Relaxed structures: Fm-3m ScSe(100) on Fm-3m KF(100)

5 cells of ScSe(100) on 5 of KF(100), with [03-1] along [01-3]; the film is strained by −3.2% and −3.2% in the plane and +1.0% along its normal. The learned potential PET-MAD placed the film on the substrate, for up to three pairs of terminations. DFT then relaxed up to 6 Å on each side of the interface, with the rest of the substrate held and the rest of the film rigid, and the same atoms of each slab alone.

The interface (35 F, 35 K, 25 Sc and 25 Se atoms), relaxed in r2SCAN+rVV10:
120
Lattice="3.7311 7.4622 0 -7.4622 3.7311 0 0 0 44.8" pbc="T T F"
K 0 0 7.153
F -1.866 1.864 7.175
K -3.731 3.731 7.153
K 0 3.731 7.153
F -5.597 5.595 7.175
F -1.866 5.595 7.175
F 1.865 5.595 7.175
K -3.731 7.462 7.153
K 0 7.462 7.153
F -1.866 9.326 7.175
F 0.004 0.005 9.787
K -1.857 1.873 9.799
F -3.728 3.736 9.787
F 0.004 3.737 9.787
K -5.588 5.604 9.799
K -1.857 5.604 9.799
K 1.875 5.604 9.799
F -3.728 7.468 9.787
F 0.004 7.468 9.787
K -1.857 9.335 9.799
K 0 0 12.443
F -1.866 1.866 12.443
K -3.731 3.731 12.443
K 0 3.731 12.443
F -5.597 5.597 12.443
F -1.866 5.597 12.443
F 1.866 5.597 12.443
K -3.731 7.462 12.443
K 0 7.462 12.443
F -1.866 9.328 12.443
F 0 0 15.081
K -1.866 1.866 15.081
F -3.731 3.731 15.081
F 0 3.731 15.081
K -5.597 5.597 15.081
K -1.866 5.597 15.081
K 1.866 5.597 15.081
F -3.731 7.462 15.081
F 0 7.462 15.081
K -1.866 9.328 15.081
K 0 0 17.72
F -1.866 1.866 17.72
K -3.731 3.731 17.72
K 0 3.731 17.72
F -5.597 5.597 17.72
F -1.866 5.597 17.72
F 1.866 5.597 17.72
K -3.731 7.462 17.72
K 0 7.462 17.72
F -1.866 9.328 17.72
K -5.58 5.624 20.334
K -1.848 5.551 20.327
K 1.852 5.65 20.331
K -1.881 9.307 20.335
K -1.865 1.873 20.397
F 0.05 3.694 20.366
F -3.731 7.466 20.367
F -0.045 7.508 20.361
F -7.37 3.748 20.508
F -3.823 3.724 20.499
F -1.864 5.597 22.781
F 1.881 5.604 22.788
F -1.866 1.879 22.89
K 0.009 3.798 23.149
K 0.002 7.402 23.137
K -3.731 7.46 23.087
K -3.567 3.792 23.361
K 3.563 7.435 23.366
F -5.404 5.986 24.224
F -2.017 8.855 24.241
Se 2.602 5.229 26.099
Se -2.549 5.867 26.098
Se -0.399 2.922 26.274
Sc -5.205 6.306 26.345
Se 0.453 8.169 26.276
Sc -2.205 8.524 26.348
Se -5.57 3.684 26.378
Sc -2.971 3.321 26.831
Sc 0.026 5.546 26.776
Sc 3.024 7.772 26.836
Sc -2.576 5.921 28.904
Sc -4.832 8.898 28.903
Sc -0.334 2.945 29.064
Sc -5.568 3.68 29.112
Sc 0.388 8.144 29.066
Se -5.182 6.294 29.175
Se -2.225 8.527 29.176
Se -2.954 3.313 29.374
Se 0.028 5.545 29.351
Se 3.01 7.776 29.376
Se -0.345 2.936 31.995
Sc -2.957 3.309 31.995
Se -5.569 3.682 31.995
Sc 0.028 5.548 31.995
Se -2.584 5.921 31.995
Sc -5.196 6.294 31.995
Sc 3.013 7.787 31.995
Se 0.401 8.16 31.995
Sc -2.211 8.533 31.995
Se -4.823 8.906 31.995
Se -2.962 3.297 34.649
Se 0.023 5.536 34.649
Se -5.2 6.282 34.649
Se 3.008 7.774 34.649
Se -2.215 8.521 34.649
Sc -0.348 2.924 34.881
Sc -5.571 3.67 34.881
Sc -2.587 5.908 34.881
Sc 0.398 8.147 34.881
Sc -4.825 8.893 34.881
Sc -2.962 3.303 37.23
Sc 0.023 5.542 37.23
Sc -5.2 6.288 37.23
Sc 3.008 7.78 37.23
Sc -2.216 8.527 37.23
Se -0.351 2.928 37.688
Se -5.574 3.675 37.688
Se -2.59 5.913 37.688
Se 0.395 8.152 37.688
Se -4.828 8.898 37.688

The strained slab of Fm-3m ScSe(100) alone (25 Sc and 25 Se atoms), relaxed in r2SCAN+rVV10:
50
Lattice="3.7311 7.4622 0 -7.4622 3.7311 0 0 0 25.6" pbc="T T F"
Se -0.346 2.941 6.802
Se -5.569 3.687 6.802
Se -2.584 5.926 6.802
Se 0.4 8.165 6.802
Se -4.823 8.911 6.802
Sc -2.958 3.314 7.444
Sc 0.027 5.553 7.444
Sc -5.196 6.299 7.444
Sc 3.012 7.792 7.444
Sc -2.211 8.538 7.444
Sc -0.346 2.941 9.56
Sc -5.57 3.687 9.56
Sc -2.585 5.926 9.56
Sc 0.4 8.165 9.56
Sc -4.823 8.911 9.56
Se -2.958 3.314 10.104
Se 0.027 5.553 10.104
Se -5.196 6.299 10.104
Se 3.012 7.792 10.104
Se -2.212 8.538 10.104
Se -0.345 2.945 12.815
Sc -2.957 3.318 12.815
Se -5.568 3.691 12.815
Sc 0.028 5.557 12.815
Se -2.583 5.93 12.815
Sc -5.195 6.303 12.815
Sc 3.013 7.795 12.815
Se 0.401 8.168 12.815
Sc -2.21 8.541 12.815
Se -4.822 8.915 12.815
Se -2.961 3.306 15.469
Se 0.024 5.545 15.469
Se -5.2 6.291 15.469
Se 3.009 7.783 15.469
Se -2.215 8.529 15.469
Sc -0.347 2.932 15.701
Sc -5.571 3.678 15.701
Sc -2.586 5.917 15.701
Sc 0.399 8.156 15.701
Sc -4.825 8.902 15.701
Sc -2.961 3.312 18.05
Sc 0.024 5.55 18.05
Sc -5.2 6.297 18.05
Sc 3.009 7.789 18.05
Sc -2.215 8.535 18.05
Se -0.35 2.937 18.508
Se -5.574 3.683 18.508
Se -2.589 5.922 18.508
Se 0.396 8.161 18.508
Se -4.828 8.907 18.508
